Relaxed surfaces of Cu2In2CdSe5 (C2221)

Miller indices refer to the conventional cell with roughly a = 5.9 Å, b = 29.6 Å, c = 5.9 Å. A slab's termination, or an adsorbate's site, needn't be the most stable one. Unless it was free, the lattice is the bulk crystal's, which may come from another functional.

A (101) slab (10 Cd, 20 Cu, 20 In and 50 Se atoms), relaxed in r2SCAN:
100
Lattice="8.2859 0 0 0 29.565 0 0 0 22.9258" pbc="T T F"
Se 5.167 5.651 6.993
Se 1.245 11.89 7.059
Se 5.424 17.584 7.086
Se 1.218 23.843 7.114
Se 5.12 23.857 7.093
Se 0.825 29.53 7.106
Se 1.01 5.76 7.238
Se 5.235 0.048 7.294
Se 5.101 11.94 7.277
Se 1.012 17.673 7.258
Cd 3.215 7.026 7.808
Cd 7.104 7.055 7.807
In 7.309 24.927 7.827
In 2.926 1.047 7.945
In 7.414 12.919 7.92
Cu 3.075 13.014 7.947
In 3.316 18.679 7.89
Cu 7.275 18.725 7.909
Cu 3.18 24.9 7.894
Cu 7.272 1.103 7.954
Cu 5.164 4.61 9.14
Cu 0.993 10.779 9.148
Cu 5.168 16.512 9.198
Cd 1.108 22.304 9.249
Cd 5.185 22.321 9.241
Cu 1.103 28.422 9.2
Se 7.071 3.018 9.317
Se 2.881 9.108 9.343
Se 7.368 9.154 9.336
Se 3.253 14.916 9.33
Se 7.286 20.672 9.258
Se 2.99 26.787 9.318
In 0.998 4.409 9.448
In 5.096 10.465 9.412
In 0.996 16.266 9.448
In 5.228 28.152 9.44
Se 3.243 3.056 9.539
Se 3.157 20.646 9.541
Se 7.068 14.89 9.552
Se 7.478 26.823 9.564
Se 1.159 0.089 11.315
Se 5.193 5.87 11.261
Se 0.933 11.927 11.311
Se 5.1 17.762 11.309
In 7.252 1.534 11.463
Cu 3.109 1.566 11.463
Cd 3.109 7.507 11.463
Cd 7.252 7.55 11.463
In 3.109 13.406 11.463
Cu 7.252 13.385 11.463
Cu 3.109 19.151 11.463
In 7.252 19.285 11.463
Se 0.925 23.837 11.467
Se 5.293 23.837 11.459
In 3.109 25.28 11.463
Cu 7.252 25.304 11.463
Se 5.059 0.089 11.611
Se 5.285 11.927 11.615
Se 1.118 17.762 11.616
Se 1.025 5.87 11.665
Se 2.975 3.056 13.387
Se 7.436 14.89 13.374
Se 3.061 20.646 13.385
Se 7.025 26.823 13.362
In 5.22 4.409 13.477
In 1.122 10.465 13.513
In 5.222 16.266 13.478
In 0.99 28.152 13.486
Se 7.433 3.018 13.608
Se 3.337 9.108 13.582
Se 7.136 9.154 13.59
Se 2.965 14.916 13.595
Se 3.228 26.787 13.608
Cu 1.05 16.512 13.728
Se 7.218 20.672 13.667
Cd 1.034 22.321 13.685
Cd 5.11 22.304 13.677
Cu 5.115 28.422 13.726
Cu 1.054 4.61 13.786
Cu 5.225 10.779 13.777
In 3.292 1.047 14.981
Cu 7.232 1.103 14.972
In 7.09 12.919 15.006
Cu 3.143 13.014 14.979
In 2.902 18.679 15.036
Cu 7.228 18.725 15.017
Cu 3.038 24.9 15.031
Cd 3.003 7.026 15.118
Cd 7.399 7.055 15.119
In 7.195 24.927 15.099
Se 0.983 0.048 15.632
Se 1.117 11.94 15.649
Se 5.208 5.76 15.688
Se 5.206 17.673 15.668
Se 0.794 17.584 15.839
Se 5 23.843 15.812
Se 1.098 23.857 15.833
Se 5.393 29.53 15.82
Se 1.051 5.651 15.933
Se 4.973 11.89 15.867

A (041) slab (6 Cd, 12 Cu, 12 In and 30 Se atoms), relaxed in r2SCAN with the first 23 atoms held:
60
Lattice="5.8641 0 0 -2.932 18.8572 0 0 0 28.0231" pbc="T T F"
Se -1.456 9.433 11.655
Cu 0 11.372 11.779
Se -1.301 13.405 12.036
Cu 0 15.439 12.292
Se -1.456 17.378 12.416
In 2.932 0.676 12.783
Se 1.372 2.744 13.127
Cd 2.932 4.882 13.186
Se 1.56 7.138 13.38
Cu 2.932 9.139 13.548
Se 1.456 11.049 13.695
In 2.932 13.182 14.079
Se 1.301 15.223 14.33
In 2.932 17.263 14.581
Se 4.388 0.539 14.965
Cu 0 2.449 15.112
Se 4.492 4.45 15.281
Cd 0 6.706 15.475
Se 4.304 8.845 15.534
In 0 10.912 15.877
Se -1.456 13.067 16.244
Cu 0 15.007 16.368
Se -1.301 17.04 16.625
Se 4.318 9.887 7.179
Se -1.482 13.788 7.858
Cu -0.003 8.541 8.093
Cu -0.465 11.679 8.239
Se -1.701 17.971 8.22
Se 1.388 3.389 8.462
In -0.417 15.903 8.848
Cd 2.572 1.205 9.028
Se 1.576 7.32 9.17
In 3.061 9.518 9.388
Cu 2.567 5.063 9.494
Se 1.322 11.499 9.771
In 2.896 13.535 9.991
Cu -2.751 17.724 10.367
Se 1.573 15.787 10.452
Se 4.529 0.803 10.71
Cd 0.149 3.083 10.733
Se 4.365 5.174 10.98
In 0.005 7.302 11.292
Se 1.599 2.148 16.927
Cu 3.04 0.139 16.95
In 2.888 4.435 17.357
Se 1.367 6.479 17.711
Cd 3.082 8.537 17.924
Se 1.604 10.793 17.945
Se 1.565 14.643 18.204
Cu 3.115 12.732 18.307
In 5.46 2.085 18.505
In 2.921 16.876 18.712
Cu -0.513 6.252 19.135
Se 1.232 18.831 19.065
Se 4.34 4.155 19.516
Cd -0.331 10.306 19.628
In -0.447 14.496 19.808
Se 4.366 8.098 20.139
Se -1.678 12.391 20.425
Se -1.397 16.635 20.73

A (111) slab (6 Cd, 12 Cu, 12 In and 30 Se atoms), relaxed in r2SCAN with the first 20 atoms held:
60
Lattice="8.2859 0 0 2.0751 14.9269 0 0 0 26.2096" pbc="T T F"
Se 7.365 14.512 11.293
Se 2.989 14.48 11.524
In 3.102 0.999 11.609
Cu 7.245 0.989 11.607
Se 1.034 5.278 12.077
Se 5.17 5.242 12.335
Cd 3.102 6.893 12.435
Cd 7.245 6.884 12.433
Se 5.052 11.373 12.954
Se 9.438 11.343 13.167
Cu 3.102 12.788 13.261
In 7.245 12.779 13.259
Se 7.134 2.148 13.738
Se 3.206 2.114 13.98
Cu 5.17 3.524 14.054
In 1.027 3.579 14.062
Se 2.968 8.229 14.717
Se 7.371 8.23 14.71
In 5.17 9.623 14.909
Cu 9.313 9.679 14.917
Se 4.975 0.022 7.241
Se 1.113 0.099 7.28
Se 1.044 5.715 7.833
Se 5.19 5.823 7.967
In 7.124 0.987 8.097
Cu 3.101 1.075 8.122
Cd 3.005 7.02 8.759
Cd 7.374 7.013 8.774
Se 9.231 11.96 8.838
Se 5.392 11.817 8.924
Cu 7.236 13.369 9.049
In 3.263 13.182 9.165
Se 2.936 2.796 9.719
Cu 1.013 4.349 9.779
In 5.167 4.152 9.935
Se 7.393 2.773 9.956
Se 3.246 8.838 10.609
Se 7.118 8.824 10.62
In 9.315 10.255 10.746
Cu 5.169 10.366 10.734
Se 3.299 13.946 15.356
Se 7.114 14.002 15.586
In 7.328 0.4 15.674
Cu 3.03 0.591 15.862
Se 5.124 4.758 16.149
Se 1.002 4.727 16.416
Cd 7.185 6.348 16.638
Cd 3.092 6.371 16.663
Cu 7.186 11.957 16.713
Se 9.221 10.872 17.04
Se 5.282 10.75 17.31
Cu 1.005 2.626 17.51
In 4.984 2.58 17.518
In 3.15 12.381 17.499
Se 7.281 1.49 18.044
Se 2.867 1.37 18.119
Cu 5.132 8.664 18.407
In 9.253 8.703 18.434
Se 7.089 7.505 19.018
Se 3.16 7.555 19.035

A (111) slab (6 Cd, 12 Cu, 12 In and 30 Se atoms), relaxed in r2SCAN with the first 20 atoms held:
60
Lattice="8.2859 0 0 2.0751 14.9269 0 0 0 26.2096" pbc="T T F"
Se 7.365 14.512 11.293
Se 2.989 14.48 11.524
In 3.102 0.999 11.609
Cu 7.245 0.989 11.607
Se 1.034 5.278 12.077
Se 5.17 5.242 12.335
Cd 3.102 6.893 12.435
Cd 7.245 6.884 12.433
Se 5.052 11.373 12.954
Se 9.438 11.343 13.167
Cu 3.102 12.788 13.261
In 7.245 12.779 13.259
Se 7.134 2.148 13.738
Se 3.206 2.114 13.98
Cu 5.17 3.524 14.054
In 1.027 3.579 14.062
Se 2.968 8.229 14.717
Se 7.371 8.23 14.71
In 5.17 9.623 14.909
Cu 9.313 9.679 14.917
Se 4.976 0.026 7.241
Se 1.118 0.096 7.276
Se 1.043 5.707 7.835
Se 5.187 5.82 7.966
In 7.131 0.982 8.087
Cu 3.101 1.077 8.116
Cd 3.003 7.018 8.759
Cd 7.371 7.009 8.769
Se 9.24 11.966 8.838
Se 5.402 11.837 8.949
Cu 7.244 13.389 9.068
In 3.259 13.185 9.165
Se 2.938 2.794 9.716
Cu 1.016 4.345 9.786
Se 7.393 2.768 9.948
In 5.168 4.151 9.937
Se 3.248 8.839 10.605
Se 7.123 8.822 10.614
In 9.318 10.259 10.748
Cu 5.181 10.364 10.742
Se 3.301 13.922 15.363
Se 7.121 13.987 15.589
In 7.343 0.38 15.666
Cu 3.035 0.559 15.845
Se 5.132 4.757 16.148
Se 1.007 4.728 16.412
Cd 7.191 6.353 16.647
Cd 3.101 6.373 16.668
Cu 7.218 11.933 16.73
Se 9.278 10.889 17.025
Se 5.275 10.762 17.286
Cu 1.004 2.624 17.498
In 4.984 2.574 17.511
In 3.174 12.48 17.647
Se 7.283 1.485 18.032
Se 2.864 1.361 18.097
Cu 5.143 8.681 18.391
In 9.268 8.73 18.416
Se 7.104 7.527 19.011
Se 3.171 7.565 19.025
